Relaxed structures from a DFT study of SiH2CH2CHCH2 adsorbed on Si-terminated PtSi(011) (axes b < a < c)

They can include metastable forms and reference structures, such as a clean host or a free molecule. Learned potentials proposed many of the starting structures, and made any amorphous part.

A slab (C3H7Pt48Si49), relaxed in rev-vdW-DF2 with the first 48 atoms held:
107
Lattice="13.2958 0 0 -5.9615 11.8844 0 0 0 25" pbc="T T F"
Si 6.135 1.099 6
Si 12.101 1.52 6
Si 1.321 4.07 6
Si 7.286 4.491 6
Si -3.494 7.041 6
Si 2.472 7.462 6
Si 4.988 10.012 6
Si -2.342 10.433 6
Pt 3.877 0.831 6.859
Pt 8.06 2.352 6.859
Pt -0.938 3.802 6.859
Pt 3.245 5.323 6.859
Pt 7.544 6.773 6.859
Pt -1.569 8.294 6.859
Pt 2.729 9.744 6.859
Pt 6.912 11.265 6.859
Pt 10.164 0.376 7.21
Pt 1.167 1.826 7.21
Pt 5.35 3.347 7.21
Pt 9.648 4.797 7.21
Pt 0.535 6.318 7.21
Pt 4.834 7.768 7.21
Pt -4.279 9.289 7.21
Pt 0.019 10.739 7.21
Si 7.906 0.108 8.069
Si 10.422 2.658 8.069
Si 3.091 3.079 8.069
Si 5.607 5.629 8.069
Si -1.723 6.051 8.069
Si 0.793 8.601 8.069
Si 6.758 9.022 8.069
Si -4.021 11.572 8.069
Si 4.608 0.151 9.099
Si 7.124 2.701 9.099
Si -0.206 3.122 9.099
Si 2.31 5.672 9.099
Si 8.275 6.093 9.099
Si -2.505 8.643 9.099
Si 3.461 9.065 9.099
Si 5.977 11.615 9.099
Pt 0.567 0.984 9.958
Pt 4.866 2.433 9.958
Pt 9.049 3.955 9.958
Pt 0.051 5.405 9.958
Pt 4.234 6.926 9.958
Pt 8.533 8.376 9.958
Pt -0.58 9.897 9.958
Pt 3.719 11.347 9.958
Pt 2.126 3.449 10.24
Pt 6.947 0.457 10.259
Pt 11.175 1.969 10.265
Pt 6.389 4.955 10.258
Pt -2.68 6.414 10.265
Pt 1.543 7.907 10.26
Pt 5.81 9.369 10.256
Pt -3.277 10.872 10.275
Si 4.107 4.665 11.001
Si 2.851 1.292 11.077
Si 8.945 1.635 11.115
Si -1.986 4.275 11.129
Si -0.693 7.585 11.12
Si 1.7 10.198 11.112
Si 7.784 10.544 11.147
Si 6.488 7.244 11.209
Si -0.438 1.242 12.31
Si 5.536 1.525 12.259
Si 8.036 4.198 12.268
Si 0.66 4.624 12.273
Si 9.089 7.569 12.334
Si -1.633 10.1 12.278
Si 4.386 10.589 12.295
Si 3.276 7.16 12.377
Pt 5.704 3.83 12.822
Pt 1.551 2.436 12.969
Pt 0.889 6.93 13.023
Pt 5.175 8.466 13.046
Pt 0.377 11.277 13.043
Pt 10.543 0.986 13.076
Pt 2.996 4.869 13.059
Pt 9.955 5.414 13.052
Pt -3.967 9.868 13.134
Pt 3.565 0.396 13.171
Pt 7.838 1.862 13.189
Pt -1.272 3.412 13.215
Pt -1.85 7.831 13.189
Pt 2.413 9.339 13.205
Pt 6.719 10.893 13.272
Pt 7.075 6.345 13.36
Si 3.797 2.736 14.017
Si 7.385 8.656 14.125
Si 1.349 0.27 14.205
Si 9.738 3.148 14.174
Si -1.035 5.7 14.163
Si 0.119 9.04 14.161
Si 2.663 11.611 14.166
Si 5.003 5.43 14.42
C 3.95 3.097 15.888
H 1.84 3.578 16.122
C 4.477 4.566 16.099
H 4.694 2.4 16.31
Si 1.679 1.126 16.408
C 2.56 2.84 16.519
H 3.692 5.184 16.563
H 5.348 4.574 16.775
H 2.493 0.107 17.147
H 0.379 1.307 17.128
H 2.614 3.014 17.612

A slab (C3H7Pt48Si49), relaxed in rev-vdW-DF2 with the first 48 atoms held:
107
Lattice="13.2958 0 0 -5.9615 11.8844 0 0 0 25" pbc="T T F"
Si 6.135 1.099 6
Si 12.101 1.52 6
Si 1.321 4.07 6
Si 7.286 4.491 6
Si -3.494 7.041 6
Si 2.472 7.462 6
Si 4.988 10.012 6
Si -2.342 10.433 6
Pt 3.877 0.831 6.859
Pt 8.06 2.352 6.859
Pt -0.938 3.802 6.859
Pt 3.245 5.323 6.859
Pt 7.544 6.773 6.859
Pt -1.569 8.294 6.859
Pt 2.729 9.744 6.859
Pt 6.912 11.265 6.859
Pt 10.164 0.376 7.21
Pt 1.167 1.826 7.21
Pt 5.35 3.347 7.21
Pt 9.648 4.797 7.21
Pt 0.535 6.318 7.21
Pt 4.834 7.768 7.21
Pt -4.279 9.289 7.21
Pt 0.019 10.739 7.21
Si 7.906 0.108 8.069
Si 10.422 2.658 8.069
Si 3.091 3.079 8.069
Si 5.607 5.629 8.069
Si -1.723 6.051 8.069
Si 0.793 8.601 8.069
Si 6.758 9.022 8.069
Si -4.021 11.572 8.069
Si 4.608 0.151 9.099
Si 7.124 2.701 9.099
Si -0.206 3.122 9.099
Si 2.31 5.672 9.099
Si 8.275 6.093 9.099
Si -2.505 8.643 9.099
Si 3.461 9.065 9.099
Si 5.977 11.615 9.099
Pt 0.567 0.984 9.958
Pt 4.866 2.433 9.958
Pt 9.049 3.955 9.958
Pt 0.051 5.405 9.958
Pt 4.234 6.926 9.958
Pt 8.533 8.376 9.958
Pt -0.58 9.897 9.958
Pt 3.719 11.347 9.958
Pt 6.401 4.964 10.236
Pt 6.944 0.465 10.261
Pt 11.178 1.975 10.267
Pt 2.122 3.421 10.258
Pt -2.689 6.414 10.262
Pt 1.538 7.916 10.258
Pt 5.805 9.366 10.289
Pt -3.266 10.89 10.28
Si 4.112 4.642 10.967
Si 8.946 1.625 11.102
Si -1.976 4.277 11.12
Si -0.703 7.591 11.111
Si 1.692 10.212 11.129
Si 7.794 10.551 11.122
Si 2.83 1.293 11.178
Si 6.533 7.242 11.206
Si -0.41 1.206 12.306
Si 5.511 1.591 12.319
Si 8.041 4.18 12.252
Si 0.651 4.592 12.263
Si 3.21 7.165 12.275
Si 9.153 7.591 12.306
Si -1.613 10.166 12.307
Si 4.392 10.504 12.301
Pt 5.691 3.932 12.796
Pt 10.55 0.956 13.018
Pt 2.949 4.854 12.996
Pt 9.983 5.396 13.033
Pt 0.873 6.919 13.014
Pt 1.534 2.405 13.136
Pt -3.918 9.911 13.059
Pt 0.385 11.32 13.075
Pt 7.827 1.866 13.171
Pt -1.254 3.392 13.203
Pt -1.829 7.843 13.186
Pt 5.181 8.278 13.151
Pt 2.423 9.326 13.208
Pt 6.667 10.782 13.202
Pt 3.581 0.489 13.321
Pt 7.249 6.316 13.447
Si 9.767 3.094 14.099
Si 4.9 5.906 14.091
Si 1.267 0.17 14.212
Si 3.852 2.917 14.168
Si -1.023 5.699 14.162
Si 7.487 8.688 14.204
Si 0.124 9.052 14.156
Si 2.682 11.617 14.171
H 7.97 4.065 15.738
Si 7.543 5.509 15.738
C 4.497 3.619 15.864
C 4.665 5.181 15.883
H 5.474 3.14 16.042
H 3.736 5.618 16.287
H 8.594 6.258 16.499
H 3.828 3.314 16.686
C 5.887 5.656 16.692
H 5.763 6.725 16.939
H 5.972 5.115 17.651

A slab (C3H7Pt48Si49), relaxed in rev-vdW-DF2 with the first 48 atoms held:
107
Lattice="13.2958 0 0 -5.9615 11.8844 0 0 0 25" pbc="T T F"
Si 6.135 1.099 6
Si 12.101 1.52 6
Si 1.321 4.07 6
Si 7.286 4.491 6
Si -3.494 7.041 6
Si 2.472 7.462 6
Si 4.988 10.012 6
Si -2.342 10.433 6
Pt 3.877 0.831 6.859
Pt 8.06 2.352 6.859
Pt -0.938 3.802 6.859
Pt 3.245 5.323 6.859
Pt 7.544 6.773 6.859
Pt -1.569 8.294 6.859
Pt 2.729 9.744 6.859
Pt 6.912 11.265 6.859
Pt 10.164 0.376 7.21
Pt 1.167 1.826 7.21
Pt 5.35 3.347 7.21
Pt 9.648 4.797 7.21
Pt 0.535 6.318 7.21
Pt 4.834 7.768 7.21
Pt -4.279 9.289 7.21
Pt 0.019 10.739 7.21
Si 7.906 0.108 8.069
Si 10.422 2.658 8.069
Si 3.091 3.079 8.069
Si 5.607 5.629 8.069
Si -1.723 6.051 8.069
Si 0.793 8.601 8.069
Si 6.758 9.022 8.069
Si -4.021 11.572 8.069
Si 4.608 0.151 9.099
Si 7.124 2.701 9.099
Si -0.206 3.122 9.099
Si 2.31 5.672 9.099
Si 8.275 6.093 9.099
Si -2.505 8.643 9.099
Si 3.461 9.065 9.099
Si 5.977 11.615 9.099
Pt 0.567 0.984 9.958
Pt 4.866 2.433 9.958
Pt 9.049 3.955 9.958
Pt 0.051 5.405 9.958
Pt 4.234 6.926 9.958
Pt 8.533 8.376 9.958
Pt -0.58 9.897 9.958
Pt 3.719 11.347 9.958
Pt 6.944 0.512 10.209
Pt 5.808 9.381 10.249
Pt 11.169 1.958 10.297
Pt 2.142 3.434 10.258
Pt 6.36 4.935 10.268
Pt -2.674 6.416 10.272
Pt 1.537 7.896 10.259
Pt -3.277 10.874 10.268
Si 1.726 10.223 10.986
Si 8.943 1.637 11.141
Si -1.98 4.271 11.132
Si 4.124 4.606 11.109
Si 6.515 7.239 11.117
Si -0.692 7.574 11.149
Si 7.78 10.562 11.129
Si 2.845 1.287 11.176
Si -0.511 1.227 12.311
Si 5.487 1.658 12.269
Si 8.043 4.191 12.297
Si 0.667 4.625 12.296
Si 3.239 7.122 12.26
Si 9.207 7.589 12.299
Si -1.648 10.137 12.308
Si 4.376 10.563 12.309
Pt 0.379 11.332 12.791
Pt 1.509 2.436 13.014
Pt 5.698 3.948 13.05
Pt 5.215 8.362 13.01
Pt 2.442 9.286 13.015
Pt 10.02 5.42 13.055
Pt 0.873 6.913 13.11
Pt -3.941 9.898 13.055
Pt 10.451 0.913 13.197
Pt 7.817 1.897 13.211
Pt -1.289 3.381 13.222
Pt 2.984 4.895 13.178
Pt 7.236 6.353 13.195
Pt 6.668 10.828 13.221
Pt -1.771 7.883 13.27
Pt 3.591 0.417 13.415
Si 3.767 2.791 14.128
Si 0.265 9.188 14.084
Si 1.249 0.217 14.19
Si 9.725 3.15 14.178
Si -1.015 5.686 14.177
Si 4.957 6.128 14.195
Si 7.454 8.646 14.151
Si 2.395 11.518 14.162
Si 4.519 0.295 15.697
H 5.612 1.32 15.843
C 0.549 9.923 15.853
C 1.81 10.863 15.902
H -1.557 9.803 16.379
H 2.655 10.326 16.36
C -0.744 10.549 16.403
H 0.785 9.036 16.471
H 1.596 11.74 16.537
H 3.459 0.668 16.693
H -0.598 10.808 17.47

A slab (C3H7Pt48Si49), relaxed in rev-vdW-DF2 with the first 48 atoms held:
107
Lattice="13.2958 0 0 -5.9615 11.8844 0 0 0 25" pbc="T T F"
Si 6.135 1.099 6
Si 12.101 1.52 6
Si 1.321 4.07 6
Si 7.286 4.491 6
Si -3.494 7.041 6
Si 2.472 7.462 6
Si 4.988 10.012 6
Si -2.342 10.433 6
Pt 3.877 0.831 6.859
Pt 8.06 2.352 6.859
Pt -0.938 3.802 6.859
Pt 3.245 5.323 6.859
Pt 7.544 6.773 6.859
Pt -1.569 8.294 6.859
Pt 2.729 9.744 6.859
Pt 6.912 11.265 6.859
Pt 10.164 0.376 7.21
Pt 1.167 1.826 7.21
Pt 5.35 3.347 7.21
Pt 9.648 4.797 7.21
Pt 0.535 6.318 7.21
Pt 4.834 7.768 7.21
Pt -4.279 9.289 7.21
Pt 0.019 10.739 7.21
Si 7.906 0.108 8.069
Si 10.422 2.658 8.069
Si 3.091 3.079 8.069
Si 5.607 5.629 8.069
Si -1.723 6.051 8.069
Si 0.793 8.601 8.069
Si 6.758 9.022 8.069
Si -4.021 11.572 8.069
Si 4.608 0.151 9.099
Si 7.124 2.701 9.099
Si -0.206 3.122 9.099
Si 2.31 5.672 9.099
Si 8.275 6.093 9.099
Si -2.505 8.643 9.099
Si 3.461 9.065 9.099
Si 5.977 11.615 9.099
Pt 0.567 0.984 9.958
Pt 4.866 2.433 9.958
Pt 9.049 3.955 9.958
Pt 0.051 5.405 9.958
Pt 4.234 6.926 9.958
Pt 8.533 8.376 9.958
Pt -0.58 9.897 9.958
Pt 3.719 11.347 9.958
Pt 5.793 9.425 10.228
Pt 6.951 0.472 10.259
Pt 11.175 1.967 10.266
Pt 2.135 3.44 10.265
Pt 6.343 4.905 10.335
Pt -2.67 6.414 10.259
Pt 1.542 7.903 10.257
Pt -3.272 10.87 10.294
Si 6.527 7.256 10.972
Si 2.85 1.298 11.129
Si 8.944 1.624 11.114
Si -1.951 4.268 11.104
Si 4.098 4.619 11.123
Si -0.689 7.584 11.129
Si 1.684 10.214 11.114
Si 7.801 10.551 11.148
Si 8.071 4.13 12.239
Si -0.413 1.203 12.298
Si 5.505 1.677 12.335
Si 0.753 4.625 12.297
Si 3.191 7.157 12.29
Si 9.217 7.593 12.295
Si -1.638 10.136 12.318
Si 4.373 10.576 12.269
Pt 5.205 8.367 12.852
Pt 10.549 0.974 13.04
Pt 1.554 2.448 13.047
Pt 10.041 5.378 13.006
Pt 7.278 6.318 12.97
Pt 0.367 11.349 13.033
Pt 0.9 6.923 13.062
Pt 3.541 0.409 13.222
Pt 7.833 1.885 13.202
Pt -1.212 3.383 13.181
Pt -1.796 7.836 13.22
Pt 2.411 9.346 13.189
Pt -3.964 9.819 13.206
Pt 6.696 10.8 13.234
Pt 3.092 4.888 13.263
Pt 5.818 3.96 13.392
Si 9.817 3.125 14.122
Si 5.056 6.259 14.078
Si 1.267 0.175 14.196
Si 3.771 2.688 14.224
Si -1.006 5.671 14.172
Si 7.27 8.529 14.156
Si 0.134 9.105 14.163
Si 2.654 11.617 14.168
Si 6.646 4.087 15.672
H 8.117 4.4 15.708
C 5.586 6.78 15.871
C 6.893 7.657 15.862
H 7.767 7.023 16.088
H 4.77 7.393 16.288
H 6.47 2.783 16.387
C 5.728 5.458 16.646
H 6.83 8.418 16.659
H 4.723 5.065 16.881
H 6.25 5.6 17.61

A slab (C3H7Pt48Si49), relaxed in rev-vdW-DF2 with the first 48 atoms held:
107
Lattice="13.2958 0 0 -5.9615 11.8844 0 0 0 25" pbc="T T F"
Si 6.135 1.099 6
Si 12.101 1.52 6
Si 1.321 4.07 6
Si 7.286 4.491 6
Si -3.494 7.041 6
Si 2.472 7.462 6
Si 4.988 10.012 6
Si -2.342 10.433 6
Pt 3.877 0.831 6.859
Pt 8.06 2.352 6.859
Pt -0.938 3.802 6.859
Pt 3.245 5.323 6.859
Pt 7.544 6.773 6.859
Pt -1.569 8.294 6.859
Pt 2.729 9.744 6.859
Pt 6.912 11.265 6.859
Pt 10.164 0.376 7.21
Pt 1.167 1.826 7.21
Pt 5.35 3.347 7.21
Pt 9.648 4.797 7.21
Pt 0.535 6.318 7.21
Pt 4.834 7.768 7.21
Pt -4.279 9.289 7.21
Pt 0.019 10.739 7.21
Si 7.906 0.108 8.069
Si 10.422 2.658 8.069
Si 3.091 3.079 8.069
Si 5.607 5.629 8.069
Si -1.723 6.051 8.069
Si 0.793 8.601 8.069
Si 6.758 9.022 8.069
Si -4.021 11.572 8.069
Si 4.608 0.151 9.099
Si 7.124 2.701 9.099
Si -0.206 3.122 9.099
Si 2.31 5.672 9.099
Si 8.275 6.093 9.099
Si -2.505 8.643 9.099
Si 3.461 9.065 9.099
Si 5.977 11.615 9.099
Pt 0.567 0.984 9.958
Pt 4.866 2.433 9.958
Pt 9.049 3.955 9.958
Pt 0.051 5.405 9.958
Pt 4.234 6.926 9.958
Pt 8.533 8.376 9.958
Pt -0.58 9.897 9.958
Pt 3.719 11.347 9.958
Pt 2.136 3.447 10.248
Pt 6.946 0.468 10.255
Pt 11.181 1.964 10.264
Pt 6.36 4.941 10.258
Pt -2.676 6.407 10.269
Pt 1.547 7.912 10.264
Pt 5.804 9.386 10.265
Pt -3.271 10.884 10.266
Si 2.843 1.304 11.111
Si 8.934 1.64 11.085
Si -1.939 4.257 11.138
Si 4.127 4.611 11.12
Si 6.508 7.243 11.124
Si -0.695 7.595 11.112
Si 1.692 10.214 11.123
Si 7.791 10.558 11.121
Si -0.46 1.23 12.294
Si 5.507 1.659 12.282
Si 8.043 4.216 12.289
Si 0.7 4.624 12.3
Si 3.227 7.168 12.286
Si 9.201 7.59 12.276
Si -1.585 10.154 12.284
Si 4.362 10.546 12.291
Pt 10.503 0.975 13.044
Pt 1.537 2.428 12.992
Pt 5.723 3.964 13.048
Pt 10.04 5.406 13.05
Pt 0.887 6.931 13.041
Pt 5.209 8.372 13.044
Pt -3.915 9.902 13.04
Pt 0.385 11.361 13.031
Pt 3.561 0.434 13.2
Pt 7.821 1.902 13.159
Pt 3.013 4.876 13.201
Pt 7.251 6.382 13.209
Pt -1.8 7.885 13.207
Pt 2.409 9.33 13.203
Pt 6.665 10.826 13.194
Pt -1.216 3.393 13.323
Si 9.743 3.167 14.07
Si -1.015 5.763 14.126
Si 2.653 11.627 14.145
Si 1.284 0.168 14.158
Si 3.801 2.725 14.163
Si 4.959 6.117 14.158
Si 7.48 8.681 14.166
Si 0.133 9.114 14.174
H 0.322 3.178 15.518
C -0.708 3.554 15.56
C -0.716 5.058 15.854
H 11.853 1.637 16.253
H 0.224 5.416 16.303
Si 9.871 3.079 16.407
C 11.73 2.708 16.492
H -1.549 5.36 16.511
H 9.066 1.971 17.003
H 9.491 4.37 17.058
H -1.208 2.852 17.533
